Relaxed structures from a DFT study of one Cs atom on free-standing monolayer 1T-PtSe2 with one Se vacancy in the upper face

They can include metastable forms and reference structures, such as a clean host or a free molecule. Learned potentials proposed many of the starting structures, and made any amorphous part.

A slab (CsPt16Se31, net moment 1 μB), relaxed in r2SCAN+rVV10:
48
Lattice="14.737 0 0 -7.3685 12.7626 0 0 0 17" pbc="T T F"
Se 0.005 2.127 6.299
Se 10.913 2.207 6.291
Se 7.366 8.355 6.294
Se -5.524 11.705 6.299
Se 5.555 11.717 6.31
Se 7.364 2.128 6.402
Se 3.729 2.155 6.356
Se -1.854 5.315 6.355
Se 1.853 5.314 6.362
Se 5.522 5.317 6.402
Se 9.199 5.313 6.396
Se -3.694 8.502 6.355
Se 0.007 8.514 6.353
Se 3.702 8.513 6.364
Se -1.841 11.712 6.361
Se 1.853 11.715 6.364
Pt 1.812 1.047 7.583
Pt 12.945 1.063 7.588
Pt 7.392 10.682 7.587
Pt 5.502 1.064 7.714
Pt 9.225 1.069 7.71
Pt 3.67 4.235 7.715
Pt -0.004 4.25 7.655
Pt 7.362 4.253 7.724
Pt 11.045 4.252 7.698
Pt -1.842 7.446 7.676
Pt 1.85 7.449 7.681
Pt 9.203 7.443 7.698
Pt 5.537 7.459 7.711
Pt -3.69 10.637 7.654
Pt 0.007 10.643 7.68
Pt 3.707 10.651 7.659
Se 11.137 0.018 8.969
Se -1.811 3.135 8.969
Se 1.785 3.127 8.993
Se 9.215 3.193 9.045
Se -3.671 6.391 9.029
Se 0.002 6.381 8.999
Se 3.677 6.386 9.03
Se 7.371 6.387 9.045
Se -5.559 9.63 8.97
Se -1.843 9.576 8.999
Se 1.856 9.582 9.002
Se 5.582 9.64 8.97
Se -3.769 12.747 8.992
Se -0.001 12.756 9.029
Se 5.513 3.185 9.053
Cs 7.29 12.726 10.709

A slab (CsPt16Se31, net moment 1 μB), relaxed in r2SCAN+rVV10:
48
Lattice="14.737 0 0 -7.3685 12.7626 0 0 0 17" pbc="T T F"
Se -0.009 2.129 6.299
Se 3.816 2.205 6.292
Se 7.367 8.352 6.29
Se -5.559 11.718 6.31
Se 5.522 11.707 6.299
Se 7.369 2.127 6.4
Se 11.003 2.156 6.354
Se -1.857 5.315 6.36
Se 1.849 5.316 6.353
Se 5.534 5.313 6.394
Se 9.21 5.317 6.4
Se -3.705 8.513 6.362
Se -0.011 8.515 6.352
Se 3.69 8.504 6.353
Se -1.857 11.715 6.363
Se 1.837 11.713 6.36
Pt 12.921 1.049 7.583
Pt 1.788 1.064 7.587
Pt 7.342 10.682 7.588
Pt 5.507 1.069 7.709
Pt 9.231 1.064 7.713
Pt 11.062 4.236 7.713
Pt -0.001 4.252 7.654
Pt 3.687 4.252 7.696
Pt 7.37 4.253 7.722
Pt 1.838 7.448 7.675
Pt 5.529 7.443 7.695
Pt -1.854 7.45 7.679
Pt 9.196 7.458 7.708
Pt -0.01 10.644 7.68
Pt 3.687 10.637 7.654
Pt -3.711 10.651 7.659
Se 3.596 0.018 8.969
Se -1.79 3.129 8.992
Se 1.807 3.137 8.97
Se 5.518 3.193 9.043
Se -3.681 6.387 9.028
Se -0.005 6.382 8.998
Se 3.667 6.391 9.027
Se 7.362 6.387 9.042
Se -1.86 9.582 9
Se 1.839 9.576 8.998
Se 5.556 9.629 8.969
Se 9.151 9.638 8.968
Se 3.765 12.749 8.992
Se -0.003 12.757 9.028
Se 9.22 3.186 9.051
Cs -7.287 12.713 10.71

A slab (CsPt16Se31, net moment 1 μB), relaxed in r2SCAN+rVV10:
48
Lattice="14.737 0 0 -7.3685 12.7626 0 0 0 17" pbc="T T F"
Cs 7.338 12.748 5.806
Se 10.918 2.202 8.437
Se 7.364 8.359 8.439
Se 0.007 2.136 8.529
Se 7.361 2.134 8.529
Se 3.734 2.158 8.508
Se -1.848 5.32 8.518
Se 1.848 5.321 8.528
Se 5.526 5.311 8.529
Se 9.193 5.31 8.523
Se -3.687 8.505 8.518
Se 0.005 8.513 8.521
Se 3.69 8.512 8.529
Se -5.517 11.704 8.529
Se -1.838 11.707 8.527
Se 1.846 11.705 8.528
Se 5.533 11.705 8.535
Pt 1.844 1.067 9.791
Pt 12.91 1.074 9.785
Pt -0.004 4.263 9.842
Pt 11.045 4.254 9.841
Pt -1.842 7.447 9.846
Pt 9.204 7.442 9.841
Pt -3.68 10.631 9.842
Pt 3.69 10.641 9.849
Pt 7.384 10.647 9.785
Pt 5.507 1.063 9.865
Pt 9.223 1.067 9.854
Pt 3.671 4.241 9.865
Pt 7.362 4.253 9.863
Pt 1.846 7.45 9.853
Pt 5.533 7.458 9.854
Pt 0.004 10.64 9.852
Se 11.112 0.025 11.146
Se 12.904 3.146 11.142
Se 5.575 9.615 11.146
Se 9.175 9.606 11.142
Se 7.37 0.004 11.18
Se 1.807 3.145 11.17
Se 5.517 3.188 11.194
Se 9.213 3.193 11.18
Se -3.682 6.385 11.175
Se -0.002 6.38 11.17
Se 3.686 6.384 11.18
Se 7.37 6.386 11.18
Se -1.846 9.575 11.17
Se 1.851 9.58 11.175
Se -3.743 12.758 11.17
